Relaxed structures from a DFT study of interstitial H at the coincidence interface of RuAl(110) with Ta-terminated WC-type TaN(0001)

They can include metastable forms and reference structures, such as a clean host or a free molecule. Learned potentials proposed many of the starting structures, and made any amorphous part.

A periodic cell (Al72HN60Ru72Ta80), relaxed in r2SCAN with the first 64 atoms held:
285
Lattice="5.9655 8.4365 0 -11.931 8.4365 0 0.6049 -0.4314 24.0188" pbc="T T T"
Ru -0.198 3.877 0.05
Ru 2.674 3.873 0.046
Ru -9.371 7.977 0.029
Ru 2.785 8.096 0.05
Ru 5.657 8.091 0.046
Ru -6.388 12.195 0.029
Ru -3.021 3.96 0.136
Ru -6.536 7.944 0.085
Ru -0.039 8.178 0.136
Ru -3.553 12.163 0.085
Al -7.869 5.762 0.229
Al -4.887 9.981 0.229
Al 1.196 1.733 0.281
Al -4.742 5.963 0.293
Al 4.179 5.951 0.281
Al -1.648 6.105 0.28
Al -1.759 10.181 0.293
Al 1.334 10.323 0.28
Al -1.744 1.773 0.514
Al 1.239 5.992 0.514
Al -7.832 10.123 0.498
Al -4.849 14.341 0.498
N -7.121 5.087 20.329
N -4.138 9.305 20.329
N 0.288 2.91 20.411
N 2.993 4.179 20.408
N -2.124 4.574 20.388
N 0.577 5.854 20.417
N -4.454 6.329 20.361
N -9.497 6.762 20.38
N 3.271 7.128 20.411
N -1.829 7.568 20.38
N -6.803 8.029 20.374
N 5.976 8.397 20.408
N 0.858 8.792 20.388
N -9.223 9.69 20.395
N 3.56 10.072 20.417
N -1.472 10.547 20.361
N -6.514 10.981 20.38
N 1.154 11.786 20.38
N -3.82 12.247 20.374
N -6.24 13.908 20.395
Ta -5.48 4.962 21.841
Ta -7.744 6.663 21.811
Ta -5.074 7.925 21.828
Ta -2.498 9.18 21.841
Ta -4.761 10.881 21.811
Ta -2.091 12.143 21.828
Ta -0.699 1.495 21.908
Ta 2.005 2.802 21.868
Ta -3.192 3.158 21.86
Ta -0.463 4.375 21.855
Ta 2.284 5.713 21.908
Ta -2.798 6.119 21.855
Ta 4.987 7.02 21.868
Ta -0.21 7.376 21.86
Ta -10.173 8.265 21.854
Ta 2.52 8.593 21.855
Ta -7.499 9.578 21.879
Ta 0.185 10.337 21.855
Ta -7.19 12.484 21.854
Ta -4.517 13.796 21.879
Ru -2.602 7.623 24.012
Ru 0.381 11.841 24.012
Al -4.738 3.881 2.287
Ru -6.281 5.933 2.281
Ru -3.241 5.973 2.318
Al -10.755 8.017 2.332
Al -4.774 8.023 2.267
Al -1.756 8.1 2.287
Ru -6.262 10.117 2.334
Ru -3.298 10.151 2.281
Ru -0.258 10.191 2.318
Al -7.772 12.235 2.332
Al -1.791 12.241 2.267
Ru -3.279 14.335 2.334
Ru -0.243 1.739 2.409
Al -1.717 3.862 2.388
Al 1.212 3.879 2.355
Ru -0.287 5.989 2.384
Ru 2.74 5.957 2.408
Al -7.816 8.03 2.36
Al 1.266 8.081 2.387
Al 4.195 8.097 2.355
Ru -9.307 10.163 2.389
Ru 2.696 10.207 2.384
Al -4.833 12.248 2.36
Ru -6.325 14.381 2.389
Ru -3.266 3.852 4.448
Al -7.748 5.932 4.444
Al -4.764 5.943 4.428
Ru -9.26 8.044 4.433
Ru -6.25 8.037 4.408
Ru -3.269 8.053 4.409
Ru -0.282 8.07 4.447
Al -4.765 10.15 4.445
Al -1.781 10.161 4.428
Ru -6.278 12.262 4.434
Ru -3.267 12.255 4.408
Ru -0.286 12.271 4.408
Al -1.773 1.745 4.509
Al 1.194 1.739 4.536
Ru 2.696 3.841 4.457
Ru -0.285 3.859 4.478
Al -1.78 5.962 4.499
Al 1.212 5.963 4.508
Al 4.176 5.957 4.536
Ru 2.698 8.078 4.478
Ru 5.677 8.06 4.458
Al -7.75 10.148 4.459
Al 1.203 10.18 4.5
Al -4.768 14.367 4.458
Al -4.763 3.825 6.545
Ru -6.261 5.926 6.545
Al -7.749 8.043 6.484
Al -4.767 8.041 6.524
Al -1.777 8.043 6.542
Ru -3.278 10.146 6.547
Al -4.767 12.261 6.486
Al -1.783 12.258 6.524
Ru -0.294 1.748 6.618
Al -1.784 3.851 6.599
Al 1.207 3.851 6.564
Ru -3.281 5.937 6.582
Ru -0.279 5.958 6.618
Ru 2.689 5.967 6.619
Al -10.72 8.069 6.55
Al 1.2 8.07 6.598
Al 4.187 8.07 6.567
Ru -9.215 10.174 6.579
Ru -6.258 10.151 6.56
Ru -0.297 10.156 6.584
Ru 2.7 10.177 6.622
Al -7.737 12.287 6.552
Ru -6.234 14.393 6.58
Ru -3.276 14.37 6.558
Al -4.835 5.921 8.637
Ru -6.317 8.041 8.621
Ru -9.183 8.054 8.627
Al -1.848 10.138 8.64
Ru -6.2 12.273 8.63
Ru -3.333 12.261 8.62
Al 1.272 1.746 8.66
Ru -3.297 3.828 8.735
Ru -0.257 3.863 8.719
Ru 2.699 3.875 8.668
Al -7.765 5.899 8.656
Al -1.778 5.914 8.731
Al 4.253 5.967 8.662
Ru -3.269 8.003 8.661
Ru -0.312 8.052 8.733
Ru 2.722 8.085 8.724
Ru 5.683 8.093 8.667
Al -4.776 10.125 8.66
Al 1.193 10.134 8.744
Al -7.725 10.2 8.686
Ru -0.292 12.224 8.668
Al -4.742 14.417 8.686
Al -1.76 1.77 8.759
Al 1.222 5.99 8.761
Al -10.682 8.095 10.527
Al -4.831 8.064 10.484
Al -1.861 12.221 10.509
Al -7.701 12.317 10.529
Al -1.75 3.839 10.738
Al -7.739 8.061 10.742
Al 1.216 8.071 10.741
Al -4.753 12.278 10.741
Al -4.876 3.643 10.784
Al 1.336 3.995 10.765
Al -1.882 7.877 10.777
Al 4.323 8.211 10.764
Ru -0.034 1.849 10.912
Ru -3.492 5.832 10.88
Ru -6.394 5.855 10.95
Ru 2.944 6.072 10.913
Ru -0.562 10.057 10.925
Ru -0.232 5.939 11.036
Ru -3.391 10.085 10.985
Ru -9.14 10.199 10.992
Ru -6.262 10.2 10.982
Ru 2.757 10.155 11.042
Ru -6.157 14.416 10.991
Ru -3.276 14.417 10.981
H -4.914 6.424 11.829
Ta -0.804 1.471 13.208
Ta 1.921 2.694 13.209
Ta -3.098 3.27 13.211
Ta -0.412 4.429 13.207
Ta -5.368 4.958 13.24
Ta 2.18 5.687 13.209
Ta -2.671 6.217 13.213
Ta -7.797 6.588 13.192
Ta 4.904 6.912 13.209
Ta -0.112 7.48 13.213
Ta -5.12 7.915 13.158
Ta -10.249 8.254 13.152
Ta 2.572 8.644 13.204
Ta -2.377 9.186 13.219
Ta -7.546 9.562 13.179
Ta 0.294 10.44 13.208
Ta -4.804 10.812 13.184
Ta -2.132 12.111 13.15
Ta -7.265 12.473 13.152
Ta -4.561 13.779 13.177
N -6.838 8.018 14.643
N -4.129 9.301 14.649
N -9.258 9.669 14.648
N -6.552 10.941 14.639
N -3.854 12.232 14.64
N -6.274 13.887 14.648
N -3.566 15.158 14.638
N 0.259 2.883 14.679
N -4.739 3.39 14.711
N 2.962 4.171 14.652
N -2.069 4.63 14.693
N -7.113 5.076 14.652
N 0.556 5.87 14.685
N -4.416 6.338 14.66
N 3.243 7.101 14.68
N -1.753 7.605 14.71
N 5.945 8.389 14.652
N 0.912 8.847 14.691
N 3.536 10.089 14.682
N -1.435 10.556 14.655
Ta -0.708 1.502 16.098
Ta 1.979 2.776 16.088
Ta -3.072 3.216 16.102
Ta -0.4 4.461 16.102
Ta -5.445 4.926 16.091
Ta 2.276 5.721 16.099
Ta -2.763 6.183 16.095
Ta -7.837 6.609 16.068
Ta 4.962 6.994 16.087
Ta -0.089 7.434 16.102
Ta -5.145 7.881 16.058
Ta -10.244 8.266 16.064
Ta 2.582 8.68 16.1
Ta -2.463 9.143 16.087
Ta -7.549 9.548 16.071
Ta 0.219 10.4 16.095
Ta -4.855 10.828 16.066
Ta -2.163 12.098 16.057
Ta -7.262 12.485 16.064
Ta -4.566 13.765 16.07
N 0.293 2.91 17.541
N 2.985 4.186 17.533
N -2.085 4.613 17.538
N -7.143 5.061 17.506
N 0.596 5.867 17.543
N -4.458 6.33 17.517
N 3.276 7.129 17.541
N -1.78 7.579 17.532
N -6.839 8.018 17.507
N 5.967 8.404 17.533
N 0.898 8.831 17.538
N -4.16 9.28 17.505
N -9.238 9.677 17.522
N 3.579 10.086 17.543
N -1.476 10.547 17.515
N -6.553 10.957 17.512
N 1.202 11.797 17.533
N -3.857 12.236 17.506
N -6.255 13.896 17.522
N -3.57 15.175 17.512
Ta -7.832 6.616 18.941
Ta -5.145 7.881 18.943
Ta -4.849 10.835 18.94
Ta -2.163 12.099 18.943
Ta -0.702 1.506 18.996
Ta 1.991 2.782 18.976
Ta -3.089 3.194 18.978
Ta -0.406 4.46 18.983
Ta -5.452 4.919 18.955
Ta 2.281 5.724 18.996
Ta -2.78 6.162 18.967
Ta 4.974 7 18.976
Ta -0.106 7.412 18.978
Ta -10.229 8.283 18.964
Ta 2.577 8.678 18.983
Ta -2.469 9.137 18.954
Ta -7.535 9.562 18.968
Ta 0.203 10.38 18.967
Ta -7.246 12.502 18.964
Ta -4.552 13.78 18.968

A periodic cell (Al72HN60Ru72Ta80), relaxed in r2SCAN with the first 64 atoms held:
285
Lattice="5.9655 8.4365 0 -11.931 8.4365 0 0.6049 -0.4314 24.0188" pbc="T T T"
Ru -0.198 3.877 0.05
Ru 2.674 3.873 0.046
Ru -9.371 7.977 0.029
Ru 2.785 8.096 0.05
Ru 5.657 8.091 0.046
Ru -6.388 12.195 0.029
Ru -3.021 3.96 0.136
Ru -6.536 7.944 0.085
Ru -0.039 8.178 0.136
Ru -3.553 12.163 0.085
Al -7.869 5.762 0.229
Al -4.887 9.981 0.229
Al 1.196 1.733 0.281
Al -4.742 5.963 0.293
Al 4.179 5.951 0.281
Al -1.648 6.105 0.28
Al -1.759 10.181 0.293
Al 1.334 10.323 0.28
Al -1.744 1.773 0.514
Al 1.239 5.992 0.514
Al -7.832 10.123 0.498
Al -4.849 14.341 0.498
N -7.121 5.087 20.329
N -4.138 9.305 20.329
N 0.288 2.91 20.411
N 2.993 4.179 20.408
N -2.124 4.574 20.388
N 0.577 5.854 20.417
N -4.454 6.329 20.361
N -9.497 6.762 20.38
N 3.271 7.128 20.411
N -1.829 7.568 20.38
N -6.803 8.029 20.374
N 5.976 8.397 20.408
N 0.858 8.792 20.388
N -9.223 9.69 20.395
N 3.56 10.072 20.417
N -1.472 10.547 20.361
N -6.514 10.981 20.38
N 1.154 11.786 20.38
N -3.82 12.247 20.374
N -6.24 13.908 20.395
Ta -5.48 4.962 21.841
Ta -7.744 6.663 21.811
Ta -5.074 7.925 21.828
Ta -2.498 9.18 21.841
Ta -4.761 10.881 21.811
Ta -2.091 12.143 21.828
Ta -0.699 1.495 21.908
Ta 2.005 2.802 21.868
Ta -3.192 3.158 21.86
Ta -0.463 4.375 21.855
Ta 2.284 5.713 21.908
Ta -2.798 6.119 21.855
Ta 4.987 7.02 21.868
Ta -0.21 7.376 21.86
Ta -10.173 8.265 21.854
Ta 2.52 8.593 21.855
Ta -7.499 9.578 21.879
Ta 0.185 10.337 21.855
Ta -7.19 12.484 21.854
Ta -4.517 13.796 21.879
Ru -2.602 7.623 24.012
Ru 0.381 11.841 24.012
Al -4.739 3.882 2.287
Ru -6.282 5.933 2.281
Ru -3.242 5.973 2.318
Al -10.755 8.018 2.331
Al -4.775 8.023 2.266
Al -1.758 8.1 2.288
Ru -6.264 10.117 2.335
Ru -3.299 10.151 2.281
Ru -0.26 10.191 2.319
Al -7.774 12.236 2.332
Al -1.792 12.241 2.266
Ru -3.281 14.335 2.334
Ru -0.245 1.739 2.409
Al -1.72 3.863 2.389
Al 1.21 3.88 2.355
Ru -0.289 5.99 2.384
Ru 2.738 5.958 2.409
Al -7.817 8.03 2.359
Al 1.263 8.081 2.388
Al 4.19 8.098 2.352
Ru -9.309 10.164 2.389
Ru 2.694 10.208 2.384
Al -4.834 12.249 2.359
Ru -6.326 14.382 2.389
Al -7.75 5.933 4.445
Al -4.767 5.944 4.429
Ru -9.261 8.045 4.432
Ru -6.251 8.038 4.406
Ru -3.272 8.054 4.411
Ru -0.287 8.071 4.449
Al -4.767 10.151 4.445
Al -1.785 10.162 4.43
Ru -6.279 12.264 4.433
Ru -3.269 12.256 4.407
Ru -0.289 12.272 4.41
Al -1.777 1.747 4.51
Al 1.189 1.74 4.535
Ru 2.691 3.843 4.457
Ru -3.27 3.853 4.45
Ru -0.289 3.861 4.479
Al -1.783 5.963 4.501
Al 1.207 5.965 4.51
Al 4.172 5.957 4.535
Ru 2.694 8.079 4.478
Ru 5.67 8.061 4.451
Al -7.753 10.15 4.459
Al 1.2 10.181 4.501
Al -4.77 14.369 4.459
Al -4.767 3.826 6.547
Ru -6.266 5.928 6.546
Al -7.744 8.046 6.482
Al -4.773 8.042 6.526
Al -1.784 8.045 6.546
Al -10.739 8.07 6.533
Ru -3.283 10.146 6.55
Al -7.742 12.288 6.549
Al -4.768 12.263 6.485
Al -1.787 12.259 6.524
Ru -0.301 1.753 6.618
Al -1.791 3.854 6.601
Al 1.2 3.854 6.565
Ru -3.286 5.94 6.586
Ru -0.287 5.96 6.623
Ru 2.684 5.969 6.619
Al 1.194 8.071 6.6
Al 4.182 8.071 6.564
Ru -9.222 10.176 6.578
Ru -6.259 10.155 6.557
Ru -0.302 10.157 6.586
Ru 2.696 10.178 6.624
Ru -6.239 14.392 6.579
Ru -3.278 14.373 6.559
Al -4.838 5.92 8.643
Ru -6.317 8.044 8.626
Ru -9.211 8.054 8.591
Al -1.854 10.139 8.644
Ru -6.204 12.273 8.624
Ru -3.336 12.264 8.619
Al 1.262 1.756 8.661
Ru -3.304 3.831 8.74
Ru -0.265 3.871 8.723
Ru 2.695 3.878 8.666
Al -7.762 5.903 8.665
Al -1.797 5.917 8.745
Al 4.248 5.968 8.66
Ru -3.279 8.006 8.668
Ru -0.32 8.05 8.738
Ru 2.719 8.088 8.723
Ru 5.675 8.096 8.664
Al -4.779 10.12 8.669
Al 1.186 10.135 8.746
Al -7.731 10.2 8.679
Ru -0.297 12.221 8.665
Al -4.751 14.415 8.685
Al -1.765 1.776 8.762
Al 1.219 5.994 8.761
Al -4.831 8.015 10.517
Al -10.689 8.102 10.522
Al -1.86 12.23 10.509
Al -7.703 12.318 10.525
Al -1.769 3.862 10.742
Al -7.816 8.061 10.65
Al 1.216 8.076 10.74
Al -4.758 12.281 10.738
Al -4.885 3.647 10.787
Al 1.335 3.999 10.765
Al -1.9 7.869 10.783
Al 4.32 8.216 10.766
Ru -0.041 1.858 10.914
Ru -3.546 5.837 10.919
Ru 2.946 6.075 10.915
Ru -0.566 10.053 10.926
Ru -6.371 5.842 10.972
Ru -0.228 5.944 11.04
Ru -3.395 10.092 10.982
Ru -9.144 10.204 10.98
Ru -6.258 10.21 10.968
Ru 2.755 10.161 11.042
Ru -6.158 14.421 10.987
Ru -3.282 14.415 10.972
H -6.811 7.99 12.277
Ta -2.124 12.113 13.145
Ta -7.266 12.469 13.147
Ta -0.802 1.467 13.21
Ta 1.924 2.693 13.208
Ta -3.089 3.263 13.211
Ta -0.411 4.423 13.206
Ta -5.356 4.968 13.219
Ta 2.178 5.684 13.209
Ta -2.676 6.22 13.203
Ta -7.788 6.591 13.2
Ta 4.906 6.908 13.207
Ta -0.107 7.482 13.21
Ta -5.093 7.89 13.176
Ta -10.248 8.252 13.151
Ta 2.572 8.641 13.205
Ta -2.368 9.191 13.218
Ta -7.544 9.555 13.197
Ta 0.301 10.443 13.207
Ta -4.803 10.806 13.175
Ta -4.557 13.778 13.177
N -7.111 5.079 14.648
N -6.554 10.937 14.636
N -3.852 12.23 14.635
N -6.273 13.885 14.647
N -3.566 15.153 14.641
N 0.261 2.881 14.68
N -4.734 3.391 14.708
N 2.962 4.168 14.65
N -2.067 4.628 14.693
N 0.557 5.868 14.684
N -4.41 6.34 14.661
N 3.244 7.1 14.679
N -1.748 7.608 14.708
N -6.838 8.013 14.666
N 5.949 8.386 14.65
N 0.916 8.847 14.691
N -4.122 9.295 14.651
N -9.255 9.669 14.651
N 3.54 10.087 14.684
N -1.431 10.557 14.655
Ta -0.706 1.501 16.098
Ta 1.98 2.775 16.088
Ta -3.07 3.216 16.102
Ta -0.398 4.46 16.101
Ta -5.443 4.926 16.087
Ta 2.277 5.719 16.098
Ta -2.759 6.182 16.094
Ta -7.837 6.607 16.073
Ta 4.963 6.992 16.086
Ta -0.086 7.434 16.101
Ta -5.14 7.88 16.066
Ta -10.243 8.264 16.064
Ta 2.584 8.679 16.1
Ta -2.458 9.144 16.087
Ta -7.549 9.546 16.078
Ta 0.223 10.401 16.093
Ta -4.854 10.826 16.063
Ta -2.161 12.098 16.054
Ta -7.261 12.483 16.062
Ta -4.565 13.762 16.069
N 0.294 2.91 17.541
N 2.986 4.185 17.532
N -2.083 4.612 17.538
N -7.141 5.059 17.505
N 0.598 5.867 17.543
N -4.455 6.328 17.517
N 3.277 7.128 17.541
N -1.778 7.579 17.531
N -6.838 8.017 17.511
N 5.968 8.403 17.532
N 0.9 8.831 17.538
N -4.157 9.28 17.506
N -9.238 9.676 17.524
N 3.58 10.085 17.543
N -1.473 10.547 17.515
N -6.551 10.957 17.512
N 1.204 11.797 17.531
N -3.856 12.234 17.504
N -6.254 13.894 17.521
N -3.57 15.173 17.513
Ta -7.831 6.615 18.942
Ta -5.144 7.881 18.945
Ta -4.848 10.834 18.94
Ta -2.162 12.099 18.942
Ta -0.701 1.505 18.996
Ta 1.992 2.781 18.976
Ta -3.088 3.194 18.977
Ta -0.405 4.459 18.983
Ta -5.451 4.918 18.954
Ta 2.282 5.724 18.996
Ta -2.779 6.162 18.967
Ta 4.975 6.999 18.976
Ta -0.105 7.412 18.977
Ta -10.229 8.283 18.965
Ta 2.578 8.677 18.982
Ta -2.468 9.137 18.954
Ta -7.535 9.562 18.97
Ta 0.203 10.38 18.966
Ta -7.246 12.501 18.964
Ta -4.552 13.78 18.968

A periodic cell (Al72HN60Ru72Ta80), relaxed in r2SCAN with the first 64 atoms held:
285
Lattice="5.9655 8.4365 0 -11.931 8.4365 0 0.6049 -0.4314 24.0188" pbc="T T T"
Ru -0.198 3.877 0.05
Ru 2.674 3.873 0.046
Ru -9.371 7.977 0.029
Ru 2.785 8.096 0.05
Ru 5.657 8.091 0.046
Ru -6.388 12.195 0.029
Ru -3.021 3.96 0.136
Ru -6.536 7.944 0.085
Ru -0.039 8.178 0.136
Ru -3.553 12.163 0.085
Al -7.869 5.762 0.229
Al -4.887 9.981 0.229
Al 1.196 1.733 0.281
Al -4.742 5.963 0.293
Al 4.179 5.951 0.281
Al -1.648 6.105 0.28
Al -1.759 10.181 0.293
Al 1.334 10.323 0.28
Al -1.744 1.773 0.514
Al 1.239 5.992 0.514
Al -7.832 10.123 0.498
Al -4.849 14.341 0.498
N -7.121 5.087 20.329
N -4.138 9.305 20.329
N 0.288 2.91 20.411
N 2.993 4.179 20.408
N -2.124 4.574 20.388
N 0.577 5.854 20.417
N -4.454 6.329 20.361
N -9.497 6.762 20.38
N 3.271 7.128 20.411
N -1.829 7.568 20.38
N -6.803 8.029 20.374
N 5.976 8.397 20.408
N 0.858 8.792 20.388
N -9.223 9.69 20.395
N 3.56 10.072 20.417
N -1.472 10.547 20.361
N -6.514 10.981 20.38
N 1.154 11.786 20.38
N -3.82 12.247 20.374
N -6.24 13.908 20.395
Ta -5.48 4.962 21.841
Ta -7.744 6.663 21.811
Ta -5.074 7.925 21.828
Ta -2.498 9.18 21.841
Ta -4.761 10.881 21.811
Ta -2.091 12.143 21.828
Ta -0.699 1.495 21.908
Ta 2.005 2.802 21.868
Ta -3.192 3.158 21.86
Ta -0.463 4.375 21.855
Ta 2.284 5.713 21.908
Ta -2.798 6.119 21.855
Ta 4.987 7.02 21.868
Ta -0.21 7.376 21.86
Ta -10.173 8.265 21.854
Ta 2.52 8.593 21.855
Ta -7.499 9.578 21.879
Ta 0.185 10.337 21.855
Ta -7.19 12.484 21.854
Ta -4.517 13.796 21.879
Ru -2.602 7.623 24.012
Ru 0.381 11.841 24.012
Al -4.74 3.882 2.289
Ru -6.282 5.934 2.281
Ru -3.243 5.974 2.318
Al -10.756 8.018 2.332
Al -4.775 8.024 2.267
Al -1.758 8.099 2.288
Ru -6.263 10.117 2.335
Ru -3.3 10.152 2.281
Ru -0.262 10.191 2.314
Al -7.772 12.236 2.332
Al -1.794 12.242 2.266
Ru -3.281 14.336 2.335
Ru -0.242 1.739 2.405
Al -1.72 3.864 2.389
Al 1.212 3.88 2.353
Ru -0.288 5.99 2.384
Ru 2.739 5.958 2.408
Al -7.817 8.031 2.36
Al 1.265 8.081 2.391
Al 4.191 8.098 2.358
Ru -9.307 10.164 2.389
Ru 2.695 10.208 2.382
Al -4.835 12.249 2.361
Ru -6.326 14.382 2.389
Al -7.753 5.935 4.446
Al -4.767 5.944 4.431
Ru -9.262 8.047 4.434
Ru -6.252 8.039 4.409
Ru -3.273 8.055 4.41
Ru -0.29 8.068 4.45
Al -4.768 10.152 4.446
Al -1.786 10.162 4.429
Ru -6.28 12.264 4.435
Ru -3.271 12.256 4.409
Ru -0.295 12.276 4.407
Al -1.757 1.748 4.495
Al 1.193 1.741 4.535
Ru 2.694 3.843 4.456
Ru -3.27 3.85 4.451
Ru -0.283 3.864 4.475
Al -1.786 5.961 4.502
Al 1.21 5.968 4.509
Al 4.174 5.961 4.535
Ru 2.695 8.086 4.487
Ru 5.678 8.059 4.458
Al -7.751 10.151 4.46
Al 1.18 10.182 4.484
Al -4.769 14.368 4.461
Al -4.785 3.836 6.538
Al -7.752 8.048 6.486
Al -4.771 8.041 6.526
Al -1.789 8.043 6.547
Al -4.768 12.265 6.488
Al -1.79 12.26 6.526
Ru -0.293 1.753 6.618
Al -1.775 3.862 6.594
Al 1.204 3.856 6.566
Ru -6.272 5.932 6.55
Ru -3.288 5.936 6.589
Ru -0.284 5.962 6.622
Ru 2.686 5.973 6.616
Al -10.722 8.072 6.551
Al 1.186 8.069 6.609
Al 4.191 8.07 6.572
Ru -3.286 10.146 6.551
Ru -9.218 10.178 6.58
Ru -6.259 10.156 6.563
Ru -0.309 10.158 6.586
Ru 2.693 10.166 6.576
Al -7.742 12.29 6.552
Ru -6.236 14.395 6.582
Ru -3.276 14.373 6.562
H 2.672 10.741 8.139
Al -4.853 5.93 8.645
Ru -6.322 8.049 8.623
Ru -9.184 8.054 8.629
Al -1.865 10.135 8.647
Ru -6.205 12.273 8.628
Ru -3.337 12.262 8.624
Al 1.274 1.75 8.662
Ru -0.257 3.878 8.728
Ru 2.696 3.88 8.67
Al -7.766 5.905 8.674
Al -1.791 5.921 8.748
Al 4.244 5.971 8.662
Ru -3.285 8.004 8.67
Ru -0.338 8.032 8.748
Ru 2.719 8.102 8.728
Ru 5.691 8.081 8.674
Al -4.781 10.122 8.674
Al -7.73 10.203 8.688
Ru -0.303 12.228 8.673
Al -4.742 14.412 8.688
Al -1.653 1.755 8.807
Ru -3.302 3.862 8.771
Al 1.231 6 8.762
Al 1.07 10.098 8.794
Al -4.848 8.013 10.514
Al -10.677 8.095 10.533
Al -1.867 12.232 10.515
Al -7.703 12.321 10.529
Al -7.742 8.058 10.743
Al 1.214 8.074 10.746
Al -4.761 12.276 10.742
Al -4.901 3.644 10.802
Al -1.753 3.857 10.757
Al 1.338 4 10.771
Al -1.917 7.862 10.794
Al 4.321 8.21 10.77
Ru -0.022 1.85 10.925
Ru -3.565 5.834 10.928
Ru 2.942 6.077 10.914
Ru -0.589 10.051 10.942
Ru -6.388 5.861 10.992
Ru -0.227 5.947 11.045
Ru -3.407 10.08 10.993
Ru -9.139 10.203 10.993
Ru -6.269 10.196 10.981
Ru 2.757 10.157 11.041
Ru -6.16 14.418 10.992
Ru -3.285 14.412 10.982
Ta -0.803 1.469 13.216
Ta 1.923 2.694 13.212
Ta -3.092 3.268 13.213
Ta -0.409 4.426 13.21
Ta -5.356 4.973 13.226
Ta 2.18 5.688 13.212
Ta -2.684 6.224 13.208
Ta -7.786 6.587 13.183
Ta 4.904 6.911 13.211
Ta -0.109 7.484 13.212
Ta -5.107 7.896 13.151
Ta -10.246 8.254 13.154
Ta 2.571 8.646 13.205
Ta -2.374 9.189 13.226
Ta -7.541 9.561 13.178
Ta 0.298 10.445 13.213
Ta -4.804 10.805 13.182
Ta -2.124 12.113 13.152
Ta -7.264 12.472 13.152
Ta -4.56 13.78 13.177
N -7.108 5.081 14.65
N -6.833 8.014 14.639
N -4.126 9.299 14.65
N -9.256 9.668 14.649
N -6.55 10.939 14.639
N -3.851 12.232 14.639
N -6.273 13.886 14.648
N -3.567 15.157 14.639
N 0.261 2.882 14.682
N -4.734 3.392 14.712
N 2.963 4.17 14.653
N -2.068 4.629 14.693
N 0.556 5.87 14.686
N -4.414 6.341 14.658
N 3.243 7.101 14.68
N -1.752 7.608 14.711
N 5.946 8.388 14.654
N 0.914 8.848 14.693
N 3.538 10.089 14.685
N -1.432 10.558 14.658
Ta -0.706 1.502 16.101
Ta 1.98 2.776 16.089
Ta -3.071 3.217 16.103
Ta -0.399 4.462 16.102
Ta -5.443 4.927 16.088
Ta 2.277 5.72 16.099
Ta -2.761 6.183 16.095
Ta -7.836 6.61 16.065
Ta 4.963 6.994 16.088
Ta -0.088 7.435 16.103
Ta -5.144 7.882 16.056
Ta -10.243 8.265 16.064
Ta 2.583 8.68 16.101
Ta -2.461 9.145 16.088
Ta -7.548 9.546 16.07
Ta 0.222 10.402 16.096
Ta -4.854 10.828 16.065
Ta -2.161 12.1 16.056
Ta -7.26 12.484 16.063
Ta -4.565 13.764 16.07
N 0.294 2.91 17.543
N 2.986 4.186 17.533
N -2.084 4.613 17.539
N -7.141 5.062 17.505
N 0.597 5.868 17.544
N -4.457 6.33 17.516
N 3.277 7.129 17.542
N -1.779 7.579 17.532
N -6.838 8.018 17.506
N 5.968 8.404 17.534
N 0.899 8.831 17.539
N -4.159 9.28 17.505
N -9.237 9.677 17.522
N 3.58 10.086 17.544
N -1.474 10.548 17.516
N -6.552 10.957 17.511
N 1.204 11.798 17.533
N -3.856 12.236 17.506
N -6.254 13.895 17.522
N -3.569 15.175 17.511
Ta -7.831 6.616 18.94
Ta -5.145 7.881 18.943
Ta -4.849 10.835 18.94
Ta -2.162 12.1 18.943
Ta -0.701 1.506 18.997
Ta 1.992 2.782 18.976
Ta -3.088 3.194 18.978
Ta -0.405 4.46 18.983
Ta -5.451 4.919 18.954
Ta 2.282 5.724 18.996
Ta -2.78 6.162 18.967
Ta 4.975 7 18.976
Ta -0.106 7.413 18.978
Ta -10.229 8.283 18.965
Ta 2.578 8.678 18.983
Ta -2.468 9.137 18.954
Ta -7.534 9.562 18.968
Ta 0.203 10.381 18.967
Ta -7.246 12.502 18.964
Ta -4.552 13.78 18.968
